Relaxed point defects in Sr10As2S7 (P21/c)

Each is one defect in a periodic cell, named by the atoms that it adds and removes. Nearby atoms may have rearranged, and its site needn't be the most stable one. Unless it was free, the lattice is the bulk crystal's, which may come from another functional.

One S vacancy (As16S55Sr80), relaxed in r2SCAN:
151
Lattice="4.9849 0 8.2521 19.9182 0 8.2512 0 36.251 0" pbc="T T T"
Sr 0.003 36.244 0.003
As 2.069 9.11 2.873
Sr 2.492 19.935 3
Sr 2.502 34.44 3.005
Sr 3.74 5.406 3.353
Sr 3.742 12.706 3.389
S 3.738 22.646 3.394
S 3.735 31.696 3.359
S 4.964 15.426 3.732
Sr 4.931 25.295 3.746
Sr 4.977 29.068 3.733
S 4.97 2.711 3.765
Sr 6.221 18.129 4.124
Sr 6.231 36.242 4.126
Sr 7.513 7.196 4.511
Sr 7.51 10.952 4.513
S 7.478 20.839 4.514
S 7.495 33.535 4.498
S 8.725 4.546 4.894
S 8.705 13.607 4.856
Sr 8.698 23.553 4.857
Sr 8.711 30.823 4.89
Sr 9.962 1.8 5.248
Sr 9.951 16.318 5.248
As 10.368 27.171 5.375
Sr 3.52 8.993 5.559
Sr 11.006 8.986 5.562
S 3.739 19.042 5.628
S 11.206 19.04 5.627
S 3.749 35.33 5.628
S 11.215 35.329 5.628
S 12.41 6.371 5.986
As 4.912 11.623 5.978
As 12.381 11.616 5.984
Sr 5.002 21.747 6.007
Sr 12.468 21.746 6.007
Sr 5.019 32.59 6.013
Sr 12.486 32.59 6.012
Sr 6.228 3.593 6.377
Sr 13.671 3.617 6.368
Sr 6.191 14.476 6.363
Sr 13.657 14.475 6.365
S 6.268 24.501 6.39
S 13.735 24.5 6.389
As 6.295 29.723 6.396
As 13.762 29.723 6.395
S 7.463 17.215 6.749
S 14.929 17.215 6.749
S 7.474 0.906 6.752
S 14.938 0.909 6.75
Sr 7.689 27.101 6.82
Sr 15.156 27.101 6.819
As 8.326 9.025 7.012
As 15.756 9.048 6.998
Sr 8.72 19.933 7.127
Sr 16.187 19.933 7.127
Sr 8.728 34.436 7.13
Sr 16.192 34.439 7.128
Sr 9.976 5.433 7.518
Sr 17.43 5.422 7.523
Sr 9.969 12.707 7.492
Sr 17.433 12.716 7.486
S 9.953 22.684 7.482
S 17.419 22.683 7.482
S 9.972 31.731 7.522
S 17.438 31.733 7.521
S 11.197 2.707 7.863
S 18.671 2.71 7.857
S 11.182 15.419 7.882
S 18.648 15.423 7.88
Sr 11.198 25.308 7.857
Sr 18.665 25.309 7.857
Sr 11.163 29.081 7.874
Sr 18.629 29.082 7.873
Sr 19.914 18.129 8.25
Sr 12.456 -0.003 8.252
Sr 12.447 18.127 8.251
Sr 13.741 7.172 8.631
Sr 6.229 10.946 8.632
Sr 13.702 10.949 8.645
S 6.245 20.842 8.621
S 13.711 20.841 8.621
S 6.246 33.539 8.643
S 13.712 33.539 8.642
Sr 6.301 7.188 8.669
S 7.472 4.512 8.989
S 14.941 4.52 8.981
S 7.474 13.577 9.017
S 14.941 13.58 9.02
Sr 7.461 23.547 9.013
Sr 14.927 23.546 9.013
Sr 7.466 30.817 8.986
Sr 14.933 30.818 8.986
Sr 8.722 1.8 9.38
Sr 16.184 1.804 9.376
Sr 8.707 16.324 9.372
Sr 16.174 16.324 9.373
As 9.126 27.216 9.501
As 16.593 27.217 9.5
Sr 9.751 9.148 9.71
Sr 17.229 9.142 9.665
S 9.965 19.049 9.751
S 17.432 19.049 9.751
S 9.975 35.337 9.757
S 17.44 35.339 9.755
As 11.144 6.513 10.124
As 18.623 6.509 10.102
S 11.165 11.752 10.118
S 18.624 11.756 10.105
Sr 11.237 21.784 10.136
Sr 18.704 21.784 10.136
Sr 11.237 32.626 10.136
Sr 18.702 32.627 10.135
Sr 12.426 3.654 10.493
Sr 19.89 3.65 10.492
Sr 12.426 14.507 10.496
Sr 19.892 14.508 10.491
As 12.516 24.655 10.52
As 19.982 24.655 10.52
S 12.5 29.878 10.518
S 19.966 29.879 10.517
S 13.697 0.914 10.878
S 21.165 0.912 10.877
S 13.688 17.219 10.874
S 21.155 17.22 10.872
Sr 13.915 27.274 10.946
Sr 21.381 27.275 10.945
As 14.551 9.083 11.131
Sr 14.943 19.934 11.253
Sr 14.954 34.441 11.255
Sr 16.205 5.421 11.616
Sr 16.197 12.699 11.643
S 16.19 22.646 11.645
S 16.186 31.696 11.61
S 17.416 2.707 12.007
S 17.416 15.422 11.985
Sr 17.383 25.295 11.998
Sr 17.428 29.069 11.985
Sr 18.673 18.127 12.376
Sr 18.682 36.247 12.379
S 19.946 33.536 12.749
Sr 19.943 7.182 12.774
Sr 19.961 10.966 12.754
S 19.929 20.838 12.766
S 21.177 4.543 13.147
S 21.154 13.617 13.106
Sr 21.15 23.553 13.109
Sr 21.162 30.824 13.141
Sr 22.408 1.8 13.502
Sr 22.402 16.322 13.499
As 22.819 27.171 13.626
